Relaxed point defects in ScNa3Ge2Se6 (C2)

Each is one defect in a periodic cell, named by the atoms that it adds and removes. Nearby atoms may have rearranged, and its site needn't be the most stable one. Unless it was free, the lattice is the bulk crystal's, which may come from another functional.

Na in place of one Se atom (Ge8Na13Sc4Se23, charge +1), relaxed in r2SCAN+rVV10:
48
Lattice="-5.7497 5.9263 7.4848 -5.7497 -5.9263 7.4848 7.8436 5.9263 7.4865" pbc="T T T"
Na -1.339 1.887 3.585
Se -0.101 3.928 5.523
Se -0.16 -0.235 5.617
Se -3.726 -1.929 5.696
Se -3.404 2.067 5.663
Ge -2.452 -0.036 6.25
Sc -2.142 3.958 7.105
Sc 4.474 3.942 7.433
Na 1.039 1.919 7.458
Ge -2.397 0.01 8.612
Ge 1.038 5.833 8.603
Ge -5.533 5.491 8.951
Se -1.587 2.199 9.131
Se -4.826 -3.99 9.238
Se -1.074 -1.854 9.21
Se 2.313 3.964 9.203
Se 5.606 5.637 9.205
Se -1.293 5.663 9.178
Se -4.662 -0.194 9.275
Na -3.49 -2.163 11.084
Na -3.604 1.912 11.16
Na 3.201 1.89 11.227
Na -0.058 3.538 11.191
Na -3.533 6.039 11.195
Na -0.059 7.968 11.224
Na -7.248 3.715 11.299
Se -9.213 -0.203 13.088
Se -2.419 -0.201 13.061
Se -5.707 2.024 13.144
Se -2.64 3.987 13.119
Se 0.952 5.596 13.057
Se -2.279 7.921 13.117
Se 0.832 9.903 13.217
Se 1.168 1.923 13.325
Ge -4.684 -0.046 13.71
Ge -1.286 5.839 13.744
Na 1.987 7.707 14.836
Na -8.148 1.961 14.946
Sc -4.751 3.89 14.932
Na -1.29 1.894 14.953
Sc 2.062 3.842 15.005
Ge -1.326 5.868 16.111
Se -3.767 2.005 16.666
Se -0.045 4.001 16.729
Se -3.61 5.693 16.73
Se -0.368 7.964 16.68
Na -2.572 3.778 18.686
Ge -3.594 5.782 21.524

Na in place of one Se atom (Ge8Na13Sc4Se23, charge +3), relaxed in r2SCAN+rVV10:
48
Lattice="-5.7497 5.9263 7.4848 -5.7497 -5.9263 7.4848 7.8436 5.9263 7.4865" pbc="T T T"
Ge -0.381 0.417 0.925
Na -1.294 2.03 3.753
Se -0.15 -0.249 5.604
Se 0.001 3.92 5.558
Se -3.715 -1.938 5.73
Se -3.389 2.074 5.736
Ge -2.43 -0.04 6.272
Sc -2.01 3.884 7.157
Na 1.088 1.858 7.525
Sc 4.391 3.913 7.467
Sc -5.725 -1.961 7.559
Ge -2.355 -0.014 8.63
Ge 1.042 5.847 8.635
Se -1.048 -1.871 9.247
Se -1.507 2.157 9.161
Se -1.281 5.653 9.207
Se -4.762 -3.892 9.347
Se -4.617 -0.172 9.331
Se 2.334 3.985 9.254
Se 5.442 5.765 9.339
Na -3.318 -2.018 11.194
Na -3.47 1.868 11.247
Na 3.228 1.936 11.221
Na -0.082 3.585 11.231
Na -0.066 7.863 11.197
Na -3.572 6.112 11.292
Na -7.234 3.651 11.369
Se -9.11 -0.233 13.068
Se -2.636 4.036 13.127
Se 0.98 5.582 13.099
Se -2.35 -0.149 13.161
Se -5.656 2.026 13.154
Se -2.232 7.942 13.159
Se 0.822 9.801 13.213
Se 1.168 1.845 13.472
Ge -4.64 -0.023 13.753
Ge -1.256 5.846 13.793
Na 2.022 7.686 14.892
Na -8.063 1.973 14.951
Na -1.408 2.008 14.981
Sc -4.739 3.903 14.961
Ge -1.311 5.891 16.157
Se -3.786 2.024 16.694
Se 0.002 4.027 16.744
Se -0.331 7.994 16.692
Se -3.574 5.676 16.811
Na -2.418 3.651 18.596
Ge -3.493 5.602 21.206

Na in place of one Se atom (Ge8Na13Sc4Se23, charge -1), loosely relaxed in r2SCAN+rVV10:
48
Lattice="-5.7497 5.9263 7.4848 -5.7497 -5.9263 7.4848 7.8436 5.9263 7.4865" pbc="T T T"
Na -1.31 1.959 3.614
Se -0.15 -0.203 5.59
Se -3.454 2.007 5.577
Se -0.116 4.015 5.612
Se -3.699 -1.961 5.667
Ge -2.441 -0.047 6.22
Sc -2.245 3.961 7.059
Na 1.013 1.94 7.367
Sc 4.461 3.961 7.501
Ge -2.389 -0.022 8.591
Ge -5.507 5.512 8.946
Se -1.821 5.519 9.019
Se -1.691 2.178 9.135
Se 2.38 3.797 9.083
Se -4.842 -3.944 9.234
Se -1.086 -1.9 9.193
Se -4.666 -0.23 9.232
Se 5.606 5.667 9.213
Ge 0.969 5.849 9.221
Na 3.24 1.954 11.136
Na -0.069 3.566 11.098
Na -3.556 -2.102 11.173
Na -3.58 6.059 11.198
Na 0.062 8.016 11.153
Na -3.575 1.74 11.313
Na -7.169 3.705 11.309
Se -9.249 -0.199 12.926
Se -2.208 7.93 13.048
Se -2.615 4.007 13.069
Se 0.978 5.573 13.057
Se -2.499 -0.227 13.234
Se 0.859 9.884 13.228
Se 1.179 1.919 13.273
Se -5.677 2.005 13.26
Ge -1.269 5.849 13.71
Ge -4.724 -0.045 14.193
Na 2.039 7.692 14.804
Na -8.156 1.915 14.899
Na -1.24 1.874 14.887
Sc 2.064 3.822 14.979
Sc -4.686 3.862 14.962
Ge -1.304 5.899 16.084
Se -3.54 2.171 16.529
Se -0.054 3.99 16.673
Se -3.597 5.831 16.684
Se -0.205 7.918 16.654
Na -2.618 3.838 18.603
Ge -3.559 5.777 21.488

Na in place of one Se atom (Ge8Na13Sc4Se23, charge -3), relaxed in r2SCAN+rVV10:
48
Lattice="-5.7497 5.9263 7.4848 -5.7497 -5.9263 7.4848 7.8436 5.9263 7.4865" pbc="T T T"
Na -1.376 1.87 3.728
Se -0.086 4.037 5.561
Se -0.153 -0.203 5.73
Se -3.669 -1.847 5.797
Se -3.393 1.992 5.81
Ge -2.389 -0.037 6.758
Sc -2.158 3.981 7.138
Na 1.048 1.945 7.386
Sc 4.47 3.97 7.52
Sc -5.731 -1.981 7.575
Ge -5.45 5.565 8.948
Se -1.343 2.314 9.036
Se -1.994 5.702 8.994
Se -4.885 -0.11 9.129
Se 2.393 3.855 9.086
Ge 0.942 5.913 9.147
Se 5.626 5.676 9.189
Se -4.907 -3.886 9.316
Ge -2.214 -0.067 9.256
Na -3.61 -1.994 11.111
Na -3.487 1.827 11.141
Na -0.087 3.702 11.121
Na 0.079 8.001 11.145
Na 3.234 2.011 11.156
Na -3.644 6.128 11.299
Na -7.232 3.832 11.389
Se -9.235 -0.191 12.88
Se -2.552 4.005 13.038
Se 0.981 5.644 13.038
Se -5.582 2.012 13.118
Se -2.201 7.957 13.071
Se -2.474 -0.225 13.226
Se 0.871 9.939 13.223
Se 1.216 1.974 13.277
Ge -1.257 5.865 13.732
Ge -4.714 -0.019 14.125
Na -8.17 1.911 14.728
Na -1.178 1.869 14.814
Na 1.999 7.752 14.783
Sc -4.671 3.819 14.984
Ge -1.293 5.873 16.123
Se -3.384 2.082 16.515
Se -6.71 3.615 16.503
Se -0.121 3.912 16.678
Se -3.592 5.802 16.709
Se -0.223 7.939 16.687
Na -2.568 3.758 18.65
Ge -3.517 5.835 21.474

Na in place of one Se atom (Ge8Na13Sc4Se23, charge +2, atomic moments summing to 0.5 μB), relaxed in r2SCAN+rVV10:
48
Lattice="-5.7497 5.9263 7.4848 -5.7497 -5.9263 7.4848 7.8436 5.9263 7.4865" pbc="T T T"
Ge -0.005 -0.163 1.31
Na -1.345 1.957 3.652
Se -0.076 3.925 5.519
Se -0.164 -0.254 5.591
Se -3.734 -1.938 5.703
Se -3.413 2.063 5.688
Ge -2.45 -0.046 6.244
Sc -2.1 3.922 7.112
Sc 4.423 3.912 7.444
Na 1.039 1.876 7.463
Ge -2.382 -0.012 8.605
Ge 1.035 5.832 8.604
Se -1.581 2.181 9.127
Se -1.057 -1.863 9.218
Se 2.301 3.952 9.2
Se -1.292 5.659 9.177
Se -4.812 -3.941 9.312
Se -4.645 -0.22 9.286
Se 5.523 5.674 9.295
Na -3.411 -2.115 11.132
Na -3.533 1.847 11.213
Na 3.202 1.913 11.188
Na -0.083 3.563 11.167
Na -3.566 6.077 11.235
Na -0.059 7.913 11.198
Na -7.268 3.653 11.338
Se -9.199 -0.212 13.078
Se -2.395 -0.196 13.108
Se -5.691 2.017 13.138
Se -2.646 3.999 13.106
Se 0.959 5.573 13.06
Se -2.255 7.922 13.129
Se 0.825 9.862 13.225
Se 1.169 1.919 13.309
Ge -4.677 -0.045 13.718
Ge -1.279 5.827 13.75
Na -1.312 1.93 14.935
Sc -4.748 3.885 14.931
Na 2.002 7.68 14.857
Na -8.122 1.972 14.952
Sc 2.064 3.877 15
Ge -1.33 5.864 16.114
Se -3.764 2 16.66
Se -0.037 4 16.722
Se -3.603 5.678 16.747
Se -0.355 7.959 16.668
Na -2.523 3.722 18.642
Ge -3.593 5.755 21.34

Sc in place of one Na atom (Ge8Na11Sc5Se24, charge +2), loosely relaxed in r2SCAN+rVV10:
48
Lattice="-5.7497 5.9263 7.4848 -5.7497 -5.9263 7.4848 7.8436 5.9263 7.4865" pbc="T T T"
Ge -0.055 -0.03 1.171
Na -1.199 1.975 3.758
Se -0.112 -0.192 5.594
Se -3.663 -1.959 5.722
Se -0.261 4.002 5.699
Se -3.487 2.014 5.854
Ge -2.362 -0.099 6.298
Na 1.048 1.937 7.479
Sc -2.294 3.964 7.484
Sc 4.398 3.963 7.473
Ge -2.308 0.01 8.65
Ge 1.059 5.883 8.665
Se -4.565 3.878 9.132
Se -4.678 -0.057 9.161
Se -1.359 2.083 9.229
Se -4.732 -3.936 9.261
Se -1.068 -1.874 9.277
Se 2.362 3.996 9.252
Se -1.216 5.713 9.344
Se 5.541 5.731 9.322
Na -3.569 -2.154 11.198
Na -3.472 2.039 11.245
Na 3.295 1.974 11.211
Na -0.079 3.759 11.233
Na -0.17 7.957 11.203
Na -6.998 3.712 11.25
Se -9.196 -0.197 13.121
Se -2.436 -0.209 13.106
Se 1.072 1.991 13.183
Se -5.646 2.065 13.203
Se -2.585 4.057 13.156
Se -2.3 8.015 13.21
Se 1.022 5.866 13.273
Se 0.917 9.806 13.303
Ge -4.712 -0.037 13.781
Ge -1.347 5.943 13.785
Na -8.055 1.943 14.985
Na -1.349 1.952 14.952
Sc 2.095 3.822 14.963
Sc -4.7 3.943 14.962
Sc 2.09 7.896 14.964
Ge -1.289 5.827 16.137
Se -0.17 7.939 16.591
Se -3.76 2.063 16.724
Se 0.013 3.97 16.719
Se -3.538 5.735 16.844
Na -2.41 3.715 18.678
Ge -3.601 5.898 21.268

Sc in place of one Na atom (Ge8Na11Sc5Se24, charge +1, atomic moments summing to 0.7 μB), relaxed in r2SCAN+rVV10:
48
Lattice="-5.7497 5.9263 7.4848 -5.7497 -5.9263 7.4848 7.8436 5.9263 7.4865" pbc="T T T"
Ge -0.053 -0.026 1.202
Na -1.183 1.985 3.744
Se -0.111 -0.183 5.599
Se -3.653 -1.964 5.718
Se -0.261 3.983 5.703
Se -3.476 2.009 5.808
Ge -2.367 -0.083 6.291
Sc -5.739 -2.089 7.477
Na 1.039 1.935 7.472
Sc -5.741 1.992 7.479
Sc -2.33 3.947 7.486
Sc 4.427 3.966 7.474
Ge -2.319 0.009 8.65
Ge 1.06 5.869 8.672
Se -4.564 3.873 9.122
Se -4.72 -3.907 9.245
Se -4.681 -0.063 9.182
Se -1.353 2.065 9.25
Se 2.348 3.96 9.232
Se -1.079 -1.885 9.264
Se 5.517 5.741 9.321
Se -1.218 5.698 9.354
Na -3.578 -2.155 11.214
Na -3.491 2.04 11.245
Na 3.271 1.975 11.213
Na -0.06 3.762 11.235
Na -0.176 7.959 11.195
Na -6.989 3.725 11.253
Se -9.191 -0.18 13.123
Se -2.429 -0.208 13.095
Se 1.059 2.003 13.213
Se -5.66 2.062 13.223
Se -2.583 4.049 13.158
Se -2.306 8.004 13.21
Se 1.038 5.873 13.255
Se 0.92 9.802 13.302
Ge -4.713 -0.054 13.778
Ge -1.328 5.941 13.77
Na -1.354 1.94 14.946
Na -8.052 1.933 14.986
Sc -4.682 3.93 14.963
Ge -1.288 5.85 16.129
Se -0.161 7.94 16.632
Se -3.743 2.062 16.719
Se -0.009 3.967 16.702
Se -3.545 5.748 16.833
Na -2.408 3.734 18.677
Ge -3.602 5.901 21.284

Sc in place of one Ge atom (Ge7Na12Sc5Se24, charge +1), loosely relaxed in r2SCAN+rVV10:
48
Lattice="-5.7497 5.9263 7.4848 -5.7497 -5.9263 7.4848 7.8436 5.9263 7.4865" pbc="T T T"
Sc -0.033 -0.042 0.37
Na -1.031 1.774 3.687
Se -0.382 4.035 5.683
Se -3.631 -1.848 5.841
Se -0.042 -0.222 5.771
Se -3.257 2.023 5.805
Ge -2.301 -0.023 6.442
Na 0.946 2.029 7.448
Na -5.648 1.859 7.522
Sc -5.642 -1.957 7.649
Sc -2.381 3.858 7.627
Sc 4.333 4.037 7.56
Ge 0.952 5.875 8.647
Ge -2.307 -0.027 8.806
Se -4.769 -3.925 9.097
Se -4.492 4.032 9.108
Se 5.532 5.766 9.131
Se 2.207 3.976 9.239
Se -1.293 2.045 9.348
Se -1.007 -1.905 9.381
Se -4.589 -0.164 9.433
Se -1.295 5.738 9.354
Na -6.697 3.967 11.066
Na -3.569 -2.313 11.174
Na -3.594 2.141 11.167
Na 3.508 2.46 11.246
Na -0.185 3.802 11.35
Na -0.15 7.863 11.378
Se -9.373 -0.163 13.127
Se -2.51 -0.229 13.107
Se 1.084 1.904 13.191
Se -5.779 2.034 13.186
Se 0.843 5.69 13.34
Se -2.335 7.975 13.338
Se 0.901 9.946 13.282
Se -2.656 4.006 13.36
Ge -4.785 -0.07 13.756
Ge -1.434 5.904 14.012
Na -1.395 1.913 14.98
Na -8.106 1.983 15.03
Sc -4.831 3.772 14.959
Ge -1.187 5.954 16.412
Se -0.218 8.086 16.737
Se -3.817 2.021 16.759
Se 0.051 3.983 16.81
Se -3.503 5.803 17.259
Na -2.112 3.357 18.574
Ge -3.736 5.843 19.791

Sc in place of one Ge atom (Ge7Na12Sc5Se24, charge +3), loosely relaxed in r2SCAN+rVV10:
48
Lattice="-5.7497 5.9263 7.4848 -5.7497 -5.9263 7.4848 7.8436 5.9263 7.4865" pbc="T T T"
Na -1.202 2.239 3.694
Se -0.189 -0.213 5.498
Se -3.41 2.139 5.606
Se -3.772 -1.924 5.735
Se -0.204 4.054 5.653
Ge -2.52 0.03 6.155
Sc 4.167 3.697 7.16
Sc -2.268 3.972 7.306
Na 0.943 1.989 7.512
Sc -5.734 -2.015 7.688
Ge -2.403 0.049 8.538
Ge 1.077 5.934 8.735
Se -6.229 5.143 9.125
Se -1.069 -1.76 9.217
Se -4.666 -0.052 9.231
Se -1.551 2.181 9.208
Se -4.242 3.768 9.264
Se 2.471 4.1 9.264
Se -1.254 5.688 9.323
Se -4.579 -3.746 9.424
Sc -4.076 5.993 10.808
Na -3.452 -1.876 11.141
Na -0.087 3.599 11.236
Na -0.149 7.974 11.16
Na -3.596 1.769 11.3
Na 3.045 1.873 11.291
Na -7.361 3.419 11.368
Se -2.818 4.145 12.882
Se -2.498 7.803 12.913
Se 0.927 5.595 13.054
Se -2.459 -0.125 13.21
Se -5.745 2.056 13.229
Se 0.685 9.938 13.267
Se -9.457 -0.158 13.436
Se 1.033 1.951 13.61
Ge -1.321 5.816 13.661
Ge -4.751 0.01 13.853
Na 1.985 7.774 14.817
Na -1.496 2.109 14.921
Sc -4.814 3.954 14.934
Na -8.097 2.013 15.046
Ge -1.424 5.899 16.038
Se -0.474 7.999 16.536
Se -3.767 2.146 16.712
Se -0.116 4.074 16.736
Se -3.681 5.755 16.703
Na -2.623 3.903 18.741
Ge -3.841 5.786 21.701

Sc in place of one Ge atom (Ge7Na12Sc5Se24, charge -1), loosely relaxed in r2SCAN+rVV10:
48
Lattice="-5.7497 5.9263 7.4848 -5.7497 -5.9263 7.4848 7.8436 5.9263 7.4865" pbc="T T T"
Sc 0.124 -0.094 2.24
Na -1.327 2.381 3.693
Se -0.126 -0.233 5.288
Se -3.712 -1.911 5.647
Se -3.366 2.1 5.642
Se -0.191 4.007 5.697
Ge -2.391 -0.007 6.091
Na 1.093 1.932 7.33
Sc -2.332 3.941 7.473
Sc 4.491 3.97 7.516
Ge -2.273 -0.004 8.477
Ge 1.062 5.857 8.695
Se -1.035 -1.927 9.08
Se -1.186 1.983 9.112
Se -4.531 -0.097 9.175
Se -4.344 3.751 9.159
Se 2.28 3.927 9.235
Se -4.738 -3.69 9.263
Se -1.203 5.716 9.354
Se 5.447 5.667 9.375
Na -3.48 -2.051 11.139
Na -3.411 1.944 11.132
Na 3.146 1.8 11.293
Na -0.052 3.634 11.27
Na -0.089 8.061 11.254
Na -7.282 3.442 11.363
Se -2.407 -0.181 13.149
Se -2.598 4.026 13.105
Se 0.956 5.762 13.057
Se -2.29 8.024 13.136
Se -5.629 2.018 13.156
Se -9.264 -0.214 13.286
Se 0.814 10.035 13.342
Se 1.169 2 13.377
Ge -1.317 5.934 13.669
Ge -4.673 -0.054 13.807
Sc -4.662 3.856 14.881
Na 2.047 7.868 14.905
Na -8.127 1.914 14.964
Na -1.253 1.932 14.987
Sc 2.085 3.938 14.952
Ge -1.353 5.9 16.032
Se -0.048 4.068 16.65
Se -3.706 2.059 16.703
Se -3.622 5.708 16.67
Se -0.394 7.938 16.705
Na -2.713 3.903 18.844
Ge -3.623 5.881 21.941

Sc in place of one Ge atom (Ge7Na12Sc5Se24, charge -3), loosely relaxed in r2SCAN+rVV10:
48
Lattice="-5.7497 5.9263 7.4848 -5.7497 -5.9263 7.4848 7.8436 5.9263 7.4865" pbc="T T T"
Sc 0.197 -0.109 2.436
Na -1.484 2.343 3.811
Se 0.274 -0.31 5.247
Ge -2.532 0.022 5.495
Se -0.174 3.996 5.675
Se -3.788 -2.155 5.829
Se -3.621 2.299 5.801
Na 1.098 1.91 7.283
Sc -2.372 3.929 7.418
Sc 4.506 3.947 7.534
Ge -2.31 0.018 8.011
Ge 1.055 5.898 8.71
Se -1.024 -1.845 8.919
Se -1.208 1.957 8.955
Se -4.481 -0.1 9.07
Se -4.285 3.795 9.228
Se 2.263 3.936 9.232
Se -4.802 -3.686 9.375
Se 5.523 5.594 9.41
Se -1.196 5.738 9.386
Na -3.358 -1.971 11.035
Na -3.342 1.853 11.034
Na -0.068 3.606 11.231
Na -0.069 8.118 11.235
Na 3.06 1.832 11.401
Na -7.38 3.451 11.479
Se -5.573 1.991 13.05
Se 0.994 5.776 13.071
Se -2.266 7.994 13.131
Se -2.394 -0.201 13.203
Se -2.383 3.843 13.173
Se -9.253 -0.069 13.336
Se 0.818 10.039 13.409
Se 1.008 1.946 13.459
Ge -1.28 5.882 13.667
Ge -4.681 -0.06 13.812
Sc -4.682 3.944 14.699
Sc 2.085 3.921 14.956
Na 2 7.896 15.038
Na -8.128 1.908 15.081
Na -1.257 1.886 15.153
Ge -1.352 5.88 16.047
Se -3.629 5.706 16.642
Se -3.727 2.1 16.691
Se -0.048 4.078 16.741
Se -0.433 7.933 16.76
Na -2.714 4.027 18.902
Ge -3.614 5.928 22.05

Sc in place of one Ge atom (Ge7Na12Sc5Se24, charge +4, atomic moments summing to 0.6 μB), loosely relaxed in r2SCAN+rVV10:
48
Lattice="-5.7497 5.9263 7.4848 -5.7497 -5.9263 7.4848 7.8436 5.9263 7.4865" pbc="T T T"
Se -0.377 -0.514 1.588
Na -1.274 2.228 3.721
Se -0.158 -0.212 5.496
Se -3.447 2.118 5.641
Se -3.744 -1.926 5.711
Se -0.227 4.043 5.664
Ge -2.498 0.025 6.164
Sc 4.117 3.71 7.166
Sc -2.3 3.958 7.299
Sc -5.785 -1.96 7.546
Na 0.888 1.961 7.517
Ge -2.399 0.026 8.55
Ge 1.059 5.94 8.745
Se -1.074 -1.776 9.245
Se -4.665 -0.163 9.238
Se -1.635 2.188 9.234
Se -4.281 3.865 9.305
Se 2.428 4.084 9.259
Se -1.301 5.703 9.339
Se -4.686 -3.866 9.43
Sc -3.781 5.991 10.989
Na -3.47 -1.907 11.175
Na -0.066 3.568 11.198
Na -0.075 7.997 11.199
Na -3.659 1.735 11.29
Na 3.09 1.893 11.268
Na -7.295 3.472 11.321
Se -2.78 4.096 12.904
Se -2.483 7.773 12.871
Se 0.942 5.612 13.025
Se -2.495 -0.132 13.219
Se -5.766 2.062 13.231
Se 0.692 9.912 13.338
Se -9.434 -0.149 13.381
Se 1.018 1.964 13.529
Ge -1.3 5.789 13.676
Ge -4.794 0.011 13.86
Na -1.476 2.061 14.948
Sc -4.823 3.942 14.944
Na 1.984 7.754 14.881
Na -8.116 2.027 15.026
Ge -1.423 5.915 16.052
Se -0.484 8.028 16.528
Se -3.761 2.138 16.712
Se -0.089 4.096 16.706
Se -3.676 5.751 16.7
Na -2.612 3.892 18.734
Ge -3.82 5.817 21.59

Sc in place of one Ge atom (Ge7Na12Sc5Se24, charge +2, atomic moments summing to 0.6 μB), loosely relaxed in r2SCAN+rVV10:
48
Lattice="-5.7497 5.9263 7.4848 -5.7497 -5.9263 7.4848 7.8436 5.9263 7.4865" pbc="T T T"
Na -1.271 2.03 3.658
Se -0.107 -0.16 5.56
Se -3.668 -1.934 5.73
Se -3.411 2.105 5.726
Se -0.447 4.087 5.724
Ge -2.441 0.011 6.236
Sc 4.406 3.909 7.308
Na 0.974 2.032 7.456
Sc -5.698 -2.069 7.622
Sc -2.464 3.937 7.563
Ge -2.337 -0.008 8.611
Se 6.158 5.532 8.694
Ge 1.113 5.921 8.683
Se -1.038 -1.86 9.228
Se -4.625 -0.13 9.233
Se -1.452 2.087 9.275
Se 2.433 4.062 9.252
Se -4.681 -3.959 9.441
Se -4.49 4.067 9.445
Se -1.255 5.7 9.393
Sc -3.648 6.084 10.981
Na -3.567 -1.997 11.137
Na -7.011 3.69 11.147
Na -3.641 1.847 11.207
Na 0.006 3.618 11.192
Na -0.048 7.887 11.16
Na 3.238 1.876 11.315
Se -2.725 4.108 12.92
Se -2.374 7.81 12.931
Se 0.666 9.925 13.019
Se -2.572 -0.202 13.14
Se 1.005 5.618 13.082
Se -5.781 2.081 13.225
Se 1.063 2.057 13.362
Se -9.617 -0.21 13.593
Ge -1.249 5.816 13.687
Ge -4.856 -0.02 13.8
Ge 1.651 -0.102 14.129
Na -1.358 1.94 14.927
Sc -4.774 3.942 14.931
Na 2.004 7.85 14.882
Na -8.13 1.969 15.041
Ge -1.355 5.874 16.061
Se -0.406 7.979 16.57
Se -3.698 2.109 16.676
Se -0.058 4.021 16.716
Se -3.614 5.737 16.708
Na -2.571 3.876 18.782

Sc in place of one Ge atom (Ge7Na12Sc5Se24, charge -2, atomic moments summing to 0.7 μB), loosely relaxed in r2SCAN+rVV10:
48
Lattice="-5.7497 5.9263 7.4848 -5.7497 -5.9263 7.4848 7.8436 5.9263 7.4865" pbc="T T T"
Sc 0.174 -0.109 2.351
Na -1.422 2.334 3.745
Se 0.079 -0.274 5.261
Se -3.499 2.222 5.702
Se -0.186 4.009 5.671
Se -3.759 -2.093 5.754
Ge -2.457 -0.009 5.798
Na 1.1 1.936 7.292
Sc -2.353 3.939 7.432
Sc 4.504 3.965 7.545
Ge -2.289 0.005 8.236
Ge 1.053 5.885 8.696
Se -1.03 -1.881 8.999
Se -1.194 1.968 9.018
Se -4.5 -0.106 9.123
Se -4.313 3.766 9.18
Se 2.268 3.94 9.233
Se -4.77 -3.693 9.326
Se 5.485 5.638 9.439
Se -1.204 5.723 9.361
Na -3.403 -2.017 11.085
Na -3.371 1.889 11.076
Na -0.068 8.093 11.249
Na 3.085 1.824 11.342
Na -0.067 3.628 11.254
Na -7.35 3.45 11.426
Se -5.596 2.006 13.092
Se -2.479 3.934 13.135
Se 0.986 5.769 13.063
Se -2.266 8.014 13.14
Se -2.393 -0.191 13.186
Se -9.269 -0.123 13.315
Se 1.064 1.963 13.426
Se 0.819 10.034 13.393
Ge -1.287 5.911 13.669
Ge -4.675 -0.057 13.802
Sc -4.678 3.91 14.771
Na -8.125 1.907 15.038
Sc 2.083 3.916 14.952
Na 2.032 7.873 14.969
Na -1.26 1.914 15.085
Ge -1.351 5.891 16.04
Se -3.628 5.714 16.643
Se -3.727 2.091 16.686
Se -0.045 4.08 16.704
Se -0.412 7.935 16.736
Na -2.716 3.987 18.865
Ge -3.621 5.907 22.01

Sc in place of one Se atom (Ge8Na12Sc5Se23, charge +1), loosely relaxed in r2SCAN+rVV10:
48
Lattice="-5.7497 5.9263 7.4848 -5.7497 -5.9263 7.4848 7.8436 5.9263 7.4865" pbc="T T T"
Na -1.388 2.109 3.651
Se -0.074 -0.176 5.551
Se -3.445 2.074 5.63
Se -3.664 -1.946 5.683
Se -0.11 4.047 5.675
Ge -2.415 -0.001 6.164
Sc -2.201 3.941 7.158
Na 1.038 1.986 7.409
Sc 4.503 4.058 7.592
Ge -2.315 -0.006 8.541
Se 2.42 3.855 9.149
Ge -5.551 5.56 9.083
Se -1.034 -1.861 9.212
Se -4.597 -0.216 9.181
Se -1.649 2.172 9.174
Ge 1.051 5.914 9.247
Se -1.958 5.524 9.268
Se -4.818 -3.916 9.438
Se 5.609 5.693 9.368
Na 0.043 3.482 11.095
Sc -3.637 6.094 11.126
Na -3.525 -1.934 11.222
Na 3.279 1.924 11.165
Na 0.127 8.079 11.153
Na -3.583 1.667 11.308
Na -7.163 3.602 11.35
Se -2.286 7.836 12.831
Se -2.724 4.097 12.883
Se 1.003 5.55 12.998
Se -9.207 -0.19 13.094
Se -2.476 -0.197 13.302
Se -5.667 2.011 13.294
Se 0.869 9.916 13.318
Se 1.256 1.907 13.373
Ge -1.25 5.826 13.613
Ge -4.703 -0.015 14.235
Na 2.038 7.67 14.792
Na -1.164 1.852 14.942
Na -8.115 1.947 14.994
Sc -4.685 3.87 14.974
Sc 2.096 3.899 14.966
Ge -1.318 5.923 16.003
Se -3.467 2.194 16.541
Se -0.036 4.047 16.617
Se -3.58 5.844 16.65
Se -0.216 7.923 16.595
Na -2.587 3.916 18.636
Ge -3.52 5.77 21.605

Sc in place of one Se atom (Ge8Na12Sc5Se23, charge +3), loosely relaxed in r2SCAN+rVV10:
48
Lattice="-5.7497 5.9263 7.4848 -5.7497 -5.9263 7.4848 7.8436 5.9263 7.4865" pbc="T T T"
Na -1.416 2.023 3.578
Se -0.09 -0.242 5.53
Se -0.096 3.912 5.537
Se -3.7 -1.947 5.646
Se -3.437 2.086 5.633
Ge -2.454 -0.011 6.137
Sc -2.142 3.916 7.116
Na 1.016 1.921 7.49
Sc 4.474 4.056 7.567
Ge -2.337 0.007 8.508
Ge 0.993 5.84 8.705
Se -1.584 2.177 9.116
Ge -5.51 5.464 9.072
Se -1.057 -1.857 9.162
Se -4.611 -0.208 9.164
Se 2.283 3.965 9.269
Se -1.421 5.649 9.284
Se 5.65 5.64 9.356
Se -4.729 -4.049 9.465
Na -3.439 -1.963 11.102
Na -3.606 1.784 11.148
Na 3.197 1.822 11.232
Na -0.036 3.416 11.204
Sc -3.588 6.125 11.228
Na 0.02 8.101 11.243
Na -7.242 3.582 11.301
Se -2.713 4.067 12.876
Se -2.354 7.835 12.907
Se 0.982 5.593 12.951
Se -9.206 -0.213 13.139
Se -5.709 2.002 13.145
Se -2.459 -0.188 13.205
Se 0.813 9.931 13.34
Se 1.219 1.889 13.43
Ge -1.251 5.809 13.63
Ge -4.751 -0.063 13.798
Na 1.985 7.702 14.831
Na -8.132 1.961 14.942
Sc -4.772 3.854 14.908
Sc 2.076 3.944 14.904
Na -1.259 1.851 15.013
Ge -1.358 5.865 16.013
Se -0.036 4.027 16.618
Se -3.617 5.665 16.645
Se -0.412 7.94 16.618
Se -3.763 2.014 16.668
Na -2.596 3.832 18.691
Ge -3.537 5.759 21.626

Sc in place of one Se atom (Ge8Na12Sc5Se23, charge +5), loosely relaxed in r2SCAN+rVV10:
48
Lattice="-5.7497 5.9263 7.4848 -5.7497 -5.9263 7.4848 7.8436 5.9263 7.4865" pbc="T T T"
Ge 0.02 -0.065 1.26
Na -1.455 2.072 3.615
Se -3.696 -1.956 5.644
Se -0.13 -0.219 5.625
Se -3.558 1.968 5.6
Se -0.264 3.888 5.685
Ge -2.504 -0.054 6.228
Sc -2.457 3.683 7.21
Na 1.104 1.981 7.493
Sc 4.528 3.999 7.558
Ge 1.703 5.954 8.445
Ge -2.307 -0.012 8.597
Se -1.376 2.102 9.118
Se -1.002 -1.866 9.219
Se -4.571 -0.193 9.263
Se 2.45 3.963 9.3
Se 5.607 5.684 9.394
Se -4.167 4.196 9.463
Se -4.702 -3.992 9.583
Na -3.379 -1.921 11.224
Na -3.577 1.831 11.198
Na 3.379 1.813 11.24
Na 0.084 3.454 11.163
Na -7.128 3.6 11.239
Na 0.218 8.112 11.281
Sc -3.849 6.043 11.474
Se -2.302 7.811 12.866
Se -2.639 4.064 12.955
Se 1.024 5.666 12.963
Se -9.145 -0.19 13.218
Se -5.772 2.092 13.225
Se 1.237 2.042 13.293
Se 0.837 9.991 13.288
Se -2.601 -0.148 13.423
Ge -1.198 5.828 13.668
Ge -5.032 -0.037 13.779
Na -1.145 1.967 14.944
Sc 2.099 4.04 14.91
Na -8.177 2.076 14.972
Sc -4.703 3.943 14.968
Na 2.024 7.794 14.959
Ge -1.306 5.898 16.038
Se 0.041 4.075 16.647
Se -0.317 7.95 16.619
Se -3.53 2.156 16.669
Se -3.562 5.741 16.709
Na -2.351 3.941 18.659
Ge -3.57 5.899 21.35
